Relaxed structures: I4/mmm MoSi2(001) on P63/mmc Mg(0001)

13 cells of MoSi2(001) on 15 of Mg(0001), with [2-30] along [7-5-20]; the film is strained by +0.1% and −3.7% in the plane and +1.0% along its normal. The learned potential PET-MAD placed the film on the substrate, for up to three pairs of terminations. DFT then relaxed up to 6 Å on each side of the interface, with the rest of the substrate held and the rest of the film rigid, and the same atoms of each slab alone.

The interface (75 Mg, 39 Mo and 78 Si atoms), relaxed in r2SCAN+rVV10:
192
Lattice="-3.1418 10.8834 0 -10.9962 -2.7208 0 0 0 35.84" pbc="T T F"
Mg -9.425 -1.814 6.516
Mg -10.996 0.907 6.516
Mg -7.854 0.907 6.516
Mg -4.712 0.907 6.516
Mg -1.571 0.907 6.516
Mg -12.567 3.628 6.516
Mg -9.425 3.628 6.516
Mg -6.283 3.628 6.516
Mg -3.142 3.628 6.516
Mg -10.996 6.349 6.516
Mg -7.854 6.349 6.516
Mg -4.713 6.349 6.516
Mg -9.425 9.07 6.516
Mg -6.283 9.07 6.516
Mg -3.142 9.07 6.516
Mg -10.995 -0.908 9.133
Mg -7.853 -0.908 9.133
Mg -4.711 -0.908 9.133
Mg -9.424 1.813 9.133
Mg -6.282 1.813 9.133
Mg -3.14 1.813 9.133
Mg -10.995 4.534 9.133
Mg -7.853 4.534 9.133
Mg -4.711 4.534 9.133
Mg -1.57 4.534 9.133
Mg -12.566 7.255 9.133
Mg -9.424 7.255 9.133
Mg -6.282 7.255 9.133
Mg -3.14 7.255 9.133
Mg -4.711 9.975 9.133
Mg -9.425 -1.814 11.73
Mg -10.996 0.907 11.73
Mg -7.854 0.907 11.73
Mg -4.713 0.907 11.73
Mg -1.571 0.907 11.73
Mg -12.567 3.628 11.73
Mg -9.425 3.628 11.73
Mg -6.283 3.628 11.73
Mg -3.142 3.628 11.73
Mg -10.996 6.349 11.73
Mg -7.854 6.349 11.73
Mg -4.713 6.349 11.73
Mg -9.425 9.07 11.73
Mg -6.283 9.069 11.73
Mg -3.142 9.069 11.73
Mg -11.016 4.463 14.235
Mg -12.615 7.302 14.223
Mg -9.38 7.282 14.179
Mg -3.189 7.255 14.211
Mg -4.679 -0.867 14.262
Mg -3.124 1.811 14.339
Mg -4.748 4.502 14.287
Mg -1.583 4.483 14.306
Mg -6.277 7.282 14.293
Mg -4.703 10.035 14.307
Mg -10.965 -0.87 14.441
Mg -7.865 -0.915 14.357
Mg -6.305 1.8 14.394
Mg -7.88 4.522 14.364
Mg -9.414 1.82 14.47
Mg -10.972 6.39 16.428
Mg -1.845 6.352 16.675
Mg -3.132 8.948 16.748
Mg -9.191 9.039 16.718
Mg -4.931 6.166 16.848
Mg -7.879 6.479 16.792
Mg -4.613 0.863 16.912
Mg -3.336 3.598 16.897
Mg -6.101 9.205 16.893
Mg -9.245 -2.144 17.159
Mg -7.936 0.583 17.213
Mg -1.331 1.04 17.173
Mg -11.075 1.174 17.216
Mg -6.691 3.432 17.171
Mg -9.754 3.937 17.171
Si -11.11 6.319 19.028
Si -4.029 7.242 19.038
Si -7.093 -1.59 19.075
Si -10.02 -0.54 19.077
Si -2.987 0.221 19.069
Si -6.082 1.352 19.076
Si -8.999 2.312 19.076
Si -1.932 3.137 19.078
Si -11.938 3.369 19.072
Si -5.022 4.265 19.064
Si -8.062 5.207 19.073
Si -7.143 8.174 19.056
Si -3.11 10.156 19.061
Mo -4.999 -0.677 20.406
Mo -8.002 0.381 20.428
Mo -1.012 1.179 20.416
Mo -11.014 1.398 20.425
Mo -4.013 2.248 20.392
Mo -7.009 3.311 20.415
Mo -10.036 4.336 20.41
Mo -3.032 5.178 20.398
Mo -13.074 5.384 20.4
Mo -6.051 6.23 20.403
Mo -9.096 7.271 20.401
Mo -12.127 8.323 20.411
Mo -5.128 9.141 20.405
Si -6.981 -1.632 21.679
Si -10 -0.59 21.691
Si -3 0.257 21.679
Si -6.004 1.306 21.684
Si -9.021 2.366 21.692
Si -2.021 3.192 21.68
Si -12.042 3.406 21.678
Si -5.027 4.24 21.677
Si -8.051 5.301 21.679
Si -11.084 6.329 21.669
Si -4.072 7.158 21.669
Si -7.105 8.217 21.673
Si -3.118 10.075 21.677
Si -4.986 -0.684 22.992
Si -8.001 0.366 23.002
Si -0.998 1.196 22.999
Si -11.02 1.408 23.001
Si -4.012 2.248 22.992
Si -7.028 3.298 23
Si -10.052 4.343 22.998
Si -3.04 5.18 22.99
Si -13.075 5.387 22.992
Si -6.064 6.227 22.992
Si -9.092 7.271 22.991
Si -12.113 8.315 22.997
Si -5.106 9.151 22.993
Mo -6.974 -1.624 24.327
Mo -9.995 -0.578 24.327
Mo -2.986 0.259 24.327
Mo -6.007 1.306 24.327
Mo -9.028 2.352 24.327
Mo -2.019 3.189 24.327
Mo -12.049 3.399 24.327
Mo -5.04 4.236 24.327
Mo -8.061 5.282 24.327
Mo -11.082 6.329 24.327
Mo -4.074 7.166 24.327
Mo -7.095 8.213 24.327
Mo -3.107 10.096 24.327
Si -4.979 -0.682 25.614
Si -8 0.364 25.614
Si -0.992 1.202 25.614
Si -11.021 1.411 25.614
Si -4.013 2.248 25.614
Si -7.034 3.295 25.614
Si -10.055 4.341 25.614
Si -3.046 5.178 25.614
Si -13.076 5.387 25.614
Si -6.067 6.225 25.614
Si -9.088 7.271 25.614
Si -12.109 8.318 25.614
Si -5.1 9.155 25.614
Si -6.971 -1.622 26.929
Si -9.992 -0.575 26.929
Si -2.983 0.262 26.929
Si -6.004 1.308 26.929
Si -9.025 2.355 26.929
Si -2.017 3.192 26.929
Si -12.046 3.401 26.929
Si -5.038 4.238 26.929
Si -8.059 5.285 26.929
Si -11.079 6.331 26.929
Si -4.071 7.168 26.929
Si -7.092 8.215 26.929
Si -3.104 10.099 26.929
Mo -4.977 -0.68 28.179
Mo -7.998 0.367 28.179
Mo -0.989 1.204 28.179
Mo -11.019 1.413 28.179
Mo -4.01 2.25 28.179
Mo -7.031 3.297 28.179
Mo -10.052 4.343 28.179
Mo -3.044 5.181 28.179
Mo -13.073 5.39 28.179
Mo -6.065 6.227 28.179
Mo -9.086 7.274 28.179
Mo -12.106 8.32 28.179
Mo -5.098 9.157 28.179
Si -6.97 -1.62 29.457
Si -9.99 -0.573 29.457
Si -2.982 0.264 29.457
Si -6.003 1.31 29.457
Si -9.024 2.357 29.457
Si -2.015 3.194 29.457
Si -12.045 3.403 29.457
Si -5.036 4.24 29.457
Si -8.057 5.287 29.457
Si -11.078 6.333 29.457
Si -4.069 7.171 29.457
Si -7.09 8.217 29.457
Si -3.103 10.101 29.457

The strained slab of I4/mmm MoSi2(001) alone (39 Mo and 78 Si atoms), relaxed in r2SCAN+rVV10:
117
Lattice="-3.1418 10.8834 0 -10.9962 -2.7208 0 0 0 24" pbc="T T F"
Si -6.975 -1.621 6.825
Si -9.996 -0.574 6.825
Si -2.988 0.263 6.825
Si -6.009 1.309 6.825
Si -9.03 2.356 6.825
Si -2.021 3.193 6.825
Si -12.05 3.402 6.825
Si -5.042 4.239 6.825
Si -8.063 5.286 6.825
Si -11.084 6.332 6.825
Si -4.075 7.17 6.825
Si -7.096 8.216 6.825
Si -3.108 10.1 6.825
Mo -4.981 -0.679 8.09
Mo -8.002 0.368 8.09
Mo -0.994 1.205 8.09
Mo -11.023 1.414 8.09
Mo -4.015 2.251 8.09
Mo -7.036 3.298 8.09
Mo -10.057 4.344 8.09
Mo -3.048 5.181 8.09
Mo -13.078 5.391 8.09
Mo -6.069 6.228 8.09
Mo -9.09 7.274 8.09
Mo -12.111 8.321 8.09
Mo -5.102 9.158 8.09
Si -6.975 -1.621 9.364
Si -9.996 -0.574 9.364
Si -2.988 0.263 9.364
Si -6.009 1.31 9.364
Si -9.03 2.356 9.364
Si -2.021 3.193 9.364
Si -12.051 3.402 9.364
Si -5.042 4.24 9.364
Si -8.063 5.286 9.364
Si -11.084 6.333 9.364
Si -4.075 7.17 9.364
Si -7.096 8.216 9.364
Si -3.109 10.1 9.364
Si -4.982 -0.678 10.675
Si -8.003 0.368 10.675
Si -0.995 1.206 10.675
Si -11.024 1.415 10.675
Si -4.015 2.252 10.675
Si -7.036 3.299 10.675
Si -10.057 4.345 10.675
Si -3.049 5.182 10.675
Si -13.078 5.391 10.675
Si -6.07 6.229 10.675
Si -9.091 7.275 10.675
Si -12.111 8.322 10.675
Si -5.103 9.159 10.675
Mo -6.976 -1.62 12.002
Mo -9.997 -0.573 12.002
Mo -2.988 0.264 12.002
Mo -6.009 1.31 12.002
Mo -9.03 2.357 12.002
Mo -2.022 3.194 12.002
Mo -12.051 3.403 12.002
Mo -5.043 4.241 12.002
Mo -8.064 5.287 12.002
Mo -11.084 6.333 12.002
Mo -4.076 7.171 12.002
Mo -7.097 8.217 12.002
Mo -3.109 10.101 12.002
Si -4.982 -0.677 13.289
Si -8.003 0.369 13.289
Si -0.994 1.206 13.289
Si -11.024 1.415 13.289
Si -4.015 2.253 13.289
Si -7.036 3.299 13.289
Si -10.057 4.346 13.289
Si -3.048 5.183 13.289
Si -13.078 5.392 13.289
Si -6.069 6.229 13.289
Si -9.09 7.276 13.289
Si -12.111 8.322 13.289
Si -5.103 9.159 13.289
Si -6.973 -1.617 14.604
Si -9.994 -0.571 14.604
Si -2.986 0.266 14.604
Si -6.007 1.313 14.604
Si -9.027 2.359 14.604
Si -2.019 3.197 14.604
Si -12.048 3.406 14.604
Si -5.04 4.243 14.604
Si -8.061 5.289 14.604
Si -11.082 6.336 14.604
Si -4.073 7.173 14.604
Si -7.094 8.22 14.604
Si -3.107 10.103 14.604
Mo -4.979 -0.675 15.853
Mo -8 0.371 15.853
Mo -0.992 1.209 15.853
Mo -11.021 1.418 15.853
Mo -4.013 2.255 15.853
Mo -7.034 3.302 15.853
Mo -10.055 4.348 15.853
Mo -3.046 5.185 15.853
Mo -13.075 5.395 15.853
Mo -6.067 6.232 15.853
Mo -9.088 7.278 15.853
Mo -12.109 8.325 15.853
Mo -5.1 9.162 15.853
Si -6.972 -1.615 17.131
Si -9.993 -0.569 17.131
Si -2.984 0.268 17.131
Si -6.005 1.315 17.131
Si -9.026 2.361 17.131
Si -2.018 3.199 17.131
Si -12.047 3.408 17.131
Si -5.038 4.245 17.131
Si -8.059 5.291 17.131
Si -11.08 6.338 17.131
Si -4.072 7.175 17.131
Si -7.093 8.222 17.131
Si -3.105 10.105 17.131
